Relaxed structures from a DFT study of B on C's site next to interstitial O in SiC (P63mc)

They can include metastable forms and reference structures, such as a clean host or a free molecule. Learned potentials proposed many of the starting structures, and made any amorphous part.

A periodic cell (BC199OSi200, charge -1), relaxed in r2SCAN:
401
Lattice="15.3894 0 0 -7.6947 13.3276 0 0 0 20.1543" pbc="T T T"
Si 9.23 -0.001 -0.002
Si 12.307 -0.001 0
Si 1.534 2.664 -0.001
Si 13.846 2.665 0.001
Si -0.004 5.331 0
Si 9.229 5.329 -0.002
Si -1.54 7.996 0
Si 1.537 7.996 0.001
Si 4.614 7.995 -0.002
Si -3.08 10.66 0
Si -0.001 10.662 0.001
Si 3.076 10.661 0
Si 6.152 10.66 0
Si 9.23 10.659 0.001
Si -4.621 13.325 -0.001
Si 7.691 13.326 0.002
C 1.529 2.661 1.886
C 4.605 2.659 1.878
C 7.684 2.654 1.873
C 10.765 2.661 1.88
C 13.843 2.664 1.888
C -3.079 5.333 1.879
C -0.007 5.33 1.888
C 3.067 5.329 1.882
C 6.14 5.328 1.873
C 9.224 5.326 1.884
C -4.616 7.995 1.879
C -1.541 7.996 1.889
C 1.535 7.995 1.889
C 4.611 7.993 1.887
C 7.687 7.993 1.88
C -3.083 10.657 1.888
C -0.004 10.66 1.889
C 3.073 10.66 1.889
C 6.15 10.659 1.888
C 9.228 10.657 1.888
C -4.626 13.322 1.886
C -1.547 13.32 1.882
C 1.533 13.325 1.887
C 4.611 13.325 1.888
C 7.688 13.324 1.89
Si -0.01 1.774 2.521
Si 3.067 1.771 2.516
Si 6.142 1.769 2.509
Si 9.225 1.777 2.517
Si 12.303 1.775 2.521
Si -1.547 4.442 2.521
Si 1.53 4.438 2.516
Si 4.602 4.435 2.509
Si 7.671 4.429 2.501
Si 10.775 4.439 2.51
Si -3.081 7.106 2.517
Si -0.004 7.106 2.521
Si 3.073 7.104 2.519
Si 6.151 7.101 2.517
Si 9.231 7.112 2.51
Si -4.622 9.768 2.521
Si -1.543 9.772 2.521
Si 1.535 9.772 2.521
Si 4.612 9.769 2.52
Si 7.688 9.767 2.521
Si -6.164 12.432 2.521
Si -3.086 12.434 2.516
Si -0.006 12.438 2.519
Si 3.071 12.438 2.52
Si 6.148 12.435 2.52
C -0.016 1.772 4.416
C 3.057 1.765 4.409
C 6.126 1.757 4.396
C 9.221 1.777 4.412
C 12.3 1.774 4.413
C -1.547 4.443 4.417
C 1.524 4.434 4.408
C 4.585 4.427 4.396
C 7.643 4.413 4.373
C 10.786 4.44 4.388
C -3.075 7.11 4.414
C -0.003 7.106 4.417
C 3.071 7.102 4.414
C 6.149 7.097 4.412
C 9.238 7.122 4.388
C -4.621 9.767 4.417
C -1.542 9.773 4.417
C 1.534 9.771 4.417
C 4.61 9.768 4.414
C 7.686 9.766 4.413
C -6.168 12.429 4.416
C -3.093 12.431 4.408
C -0.009 12.437 4.414
C 3.069 12.437 4.414
C 6.146 12.434 4.414
Si 9.224 0.001 5.04
Si 12.303 -0.001 5.039
Si 7.66 2.645 5.026
Si 1.523 2.658 5.036
Si 4.595 2.653 5.03
Si 10.761 2.674 5.042
Si 13.834 2.665 5.043
Si -0.006 5.326 5.036
Si 3.058 5.322 5.035
Si 6.12 5.312 5.026
Si 9.204 5.314 4.972
Si 12.304 5.339 5.042
Si -1.539 7.997 5.044
Si 1.537 7.994 5.041
Si 4.613 7.989 5.04
Si 7.696 7.983 5.042
Si 10.775 7.987 5.042
Si 9.225 10.649 5.043
Si -3.086 10.66 5.036
Si -0.004 10.662 5.041
Si 3.074 10.66 5.039
Si 6.15 10.656 5.039
Si -4.632 13.318 5.036
Si -1.557 13.316 5.035
Si 7.683 13.322 5.039
B 8.897 5.137 6.831
C 7.581 2.531 6.899
C 4.576 2.643 6.92
C 10.769 2.646 6.928
C 1.518 2.656 6.926
C 13.83 2.671 6.934
C 0.015 5.325 6.924
C 3.024 5.322 6.922
C 5.983 5.3 6.899
C -3.01 5.354 6.937
C -4.564 8.044 6.937
C -1.522 8.007 6.939
C 1.54 7.997 6.931
C 4.604 7.995 6.928
C 7.675 8.004 6.928
C 9.228 10.642 6.934
C -3.076 10.678 6.924
C 0 10.663 6.931
C 3.075 10.661 6.928
C 6.146 10.663 6.927
C -4.636 13.315 6.926
C -1.575 13.286 6.922
C 1.531 13.318 6.928
C 4.613 13.319 6.927
C 7.683 13.322 6.929
Si 9.112 3.378 7.521
Si 6.115 3.531 7.543
Si 7.482 6.203 7.521
Si 7.648 0.826 7.554
Si 1.526 0.882 7.556
Si 4.598 0.872 7.554
Si 10.773 0.884 7.557
Si 13.84 0.89 7.558
Si 3.054 3.546 7.554
Si -0.011 3.55 7.56
Si 12.286 3.573 7.578
Si -1.476 6.222 7.567
Si 1.529 6.218 7.56
Si 4.54 6.211 7.554
Si -3.045 8.939 7.567
Si 0.013 8.893 7.563
Si 3.078 8.887 7.558
Si 6.151 8.888 7.557
Si 9.237 8.854 7.578
Si -4.626 11.543 7.56
Si -1.546 11.544 7.561
Si 1.54 11.55 7.558
Si 4.615 11.55 7.558
Si 7.69 11.541 7.558
Si 11.129 6.425 7.769
O 9.764 5.636 7.853
C 9.23 3.525 9.429
C 6.153 3.553 9.444
C 7.668 6.231 9.429
C 1.537 0.888 9.454
C 4.614 0.887 9.452
C 7.691 0.883 9.451
C 10.778 0.89 9.454
C 13.85 0.893 9.456
C 0.004 3.557 9.458
C 3.075 3.553 9.452
C 12.315 3.579 9.475
C -1.478 6.23 9.467
C 1.556 6.223 9.458
C 4.61 6.22 9.451
C -3.039 8.933 9.467
C 0.018 8.896 9.459
C 3.085 8.89 9.455
C 6.159 8.89 9.454
C 9.257 8.877 9.475
C 7.698 11.549 9.456
C -4.613 11.553 9.458
C -1.528 11.564 9.458
C 1.546 11.555 9.455
C 4.621 11.553 9.455
C 10.987 6.344 9.643
Si 9.313 5.377 9.895
Si 0 0 10.076
Si 3.078 0.002 10.077
Si 6.159 0.008 10.079
Si 9.236 0.006 10.073
Si 12.312 0.003 10.077
Si -1.539 2.672 10.081
Si 1.54 2.665 10.077
Si 4.619 2.667 10.07
Si 7.701 2.671 10.068
Si 10.765 2.676 10.07
Si 0.032 5.333 10.088
Si 3.086 5.331 10.079
Si 6.163 5.334 10.068
Si -1.516 8.01 10.086
Si 1.551 8 10.079
Si 4.623 7.996 10.073
Si 7.699 7.986 10.07
Si -6.151 10.66 10.081
Si -3.061 10.69 10.088
Si 0.009 10.671 10.079
Si 3.083 10.666 10.076
Si 6.158 10.661 10.077
Si -2.988 5.347 10.16
Si -4.558 8.067 10.16
C 9.258 5.345 11.901
C 0.003 0.002 11.967
C 3.081 0.004 11.969
C 6.159 0.008 11.97
C 9.238 0.005 11.965
C 12.316 0.003 11.968
C -1.53 2.667 11.973
C 1.543 2.666 11.969
C 4.62 2.668 11.963
C 7.698 2.67 11.961
C 10.779 2.671 11.964
C -3.034 5.326 12.026
C 0.017 5.33 11.979
C 3.086 5.331 11.97
C 6.161 5.333 11.961
C -4.6 8.038 12.026
C -1.528 8.003 11.976
C 1.547 7.999 11.97
C 4.623 7.999 11.965
C 7.702 8 11.964
C -6.151 10.669 11.973
C -3.071 10.677 11.979
C 0.006 10.668 11.97
C 3.083 10.665 11.967
C 6.16 10.664 11.968
Si 0.005 1.777 12.598
Si 3.083 1.78 12.595
Si 6.163 1.787 12.593
Si 9.239 1.786 12.589
Si 12.314 1.783 12.596
Si -1.515 4.436 12.627
Si 1.551 4.443 12.602
Si 4.629 4.445 12.593
Si 7.724 4.46 12.561
Si 10.775 4.456 12.58
Si -3.064 7.116 12.619
Si 0.01 7.11 12.602
Si 3.086 7.109 12.596
Si 6.165 7.109 12.589
Si 9.246 7.104 12.58
Si -4.611 9.798 12.627
Si -1.533 9.782 12.602
Si 1.545 9.777 12.597
Si 4.622 9.775 12.595
Si 7.701 9.774 12.596
Si -6.154 12.444 12.598
Si 0.005 12.447 12.596
Si 3.081 12.444 12.595
Si 6.158 12.441 12.596
Si -3.072 12.45 12.602
C 0.004 1.777 14.495
C 3.081 1.779 14.493
C 6.16 1.782 14.49
C 9.238 1.78 14.488
C 12.316 1.78 14.494
C -1.524 4.439 14.514
C 1.547 4.443 14.497
C 4.623 4.444 14.49
C 7.705 4.449 14.474
C 10.777 4.447 14.487
C -3.069 7.114 14.509
C 0.006 7.109 14.499
C 3.082 7.109 14.493
C 6.16 7.111 14.488
C 9.239 7.11 14.487
C -4.613 9.789 14.514
C -1.535 9.778 14.499
C 1.542 9.776 14.494
C 4.62 9.776 14.492
C 7.699 9.777 14.494
C -6.154 12.443 14.495
C -3.074 12.446 14.497
C 0.003 12.443 14.493
C 3.081 12.441 14.492
C 6.158 12.441 14.493
Si 0.002 0.001 15.117
Si 3.08 0.004 15.117
Si 6.16 0.006 15.114
Si 9.237 0.005 15.112
Si 12.314 0.003 15.114
Si -1.534 2.663 15.123
Si 1.543 2.666 15.117
Si 4.621 2.668 15.113
Si 7.7 2.674 15.104
Si 10.775 2.671 15.11
Si -3.073 5.331 15.116
Si 0.009 5.332 15.124
Si 3.085 5.332 15.114
Si 6.165 5.332 15.104
Si 9.239 5.334 15.107
Si -4.615 8.001 15.116
Si -1.533 8.001 15.122
Si 1.544 7.998 15.116
Si 4.622 7.998 15.112
Si 7.701 7.997 15.11
Si -6.155 10.668 15.123
Si -3.073 10.67 15.124
Si 0.004 10.666 15.116
Si 3.082 10.665 15.114
Si 6.159 10.663 15.114
C -0.001 0 17.007
C 3.077 0.001 17.006
C 6.157 0.001 17.003
C 9.235 0.001 17.002
C 12.312 0 17.004
C -1.538 2.663 17.01
C 1.539 2.665 17.006
C 4.617 2.666 17.002
C 7.696 2.668 16.997
C 10.774 2.667 17.001
C -3.076 5.331 17.006
C 0.004 5.332 17.01
C 3.079 5.332 17.003
C 6.158 5.331 16.997
C 9.235 5.332 17
C -4.616 7.998 17.006
C -1.535 7.999 17.009
C 1.541 7.998 17.006
C 4.618 7.998 17.002
C 7.696 7.997 17.001
C -6.157 10.665 17.01
C -3.075 10.665 17.01
C 0.002 10.664 17.006
C 3.079 10.663 17.004
C 6.156 10.663 17.004
Si 1.538 0.888 17.636
Si 4.617 0.889 17.633
Si 7.696 0.89 17.629
Si 10.773 0.89 17.632
Si 13.85 0.888 17.638
Si 0 3.554 17.638
Si 3.078 3.554 17.633
Si 6.156 3.555 17.628
Si 9.234 3.556 17.63
Si 12.311 3.554 17.635
Si -1.538 6.221 17.636
Si 1.541 6.221 17.637
Si 4.619 6.22 17.629
Si 7.696 6.219 17.63
Si 10.772 6.22 17.633
Si -3.077 8.886 17.636
Si 0.002 8.887 17.637
Si 3.08 8.886 17.635
Si 6.157 8.885 17.632
Si 9.233 8.885 17.635
Si -4.617 11.551 17.638
Si -1.537 11.552 17.637
Si 1.54 11.552 17.635
Si 4.617 11.551 17.635
Si 7.693 11.551 17.638
C 1.535 0.887 19.531
C 4.613 0.885 19.527
C 7.692 0.885 19.523
C 10.77 0.887 19.527
C 13.847 0.887 19.533
C -0.004 3.553 19.532
C 3.073 3.553 19.527
C 6.151 3.552 19.523
C 9.23 3.552 19.525
C 12.308 3.553 19.529
C -1.54 6.22 19.529
C 1.536 6.22 19.53
C 4.612 6.219 19.523
C 7.691 6.218 19.525
C 10.77 6.218 19.527
C -3.078 8.884 19.529
C 0 8.885 19.532
C 3.076 8.885 19.53
C 6.152 8.884 19.527
C 9.231 8.883 19.529
C -4.62 11.548 19.532
C -1.54 11.548 19.53
C 1.537 11.55 19.53
C 4.614 11.55 19.53
C 7.691 11.549 19.533
Si 4.612 2.663 20.148
Si 7.69 2.661 20.145
Si 3.074 5.331 20.15
Si 6.149 5.33 20.145
Si -1.542 13.325 20.15
Si 10.768 2.664 20.151
Si -3.08 5.332 20.15
Si -4.617 7.995 20.15
Si 7.69 7.994 20.151
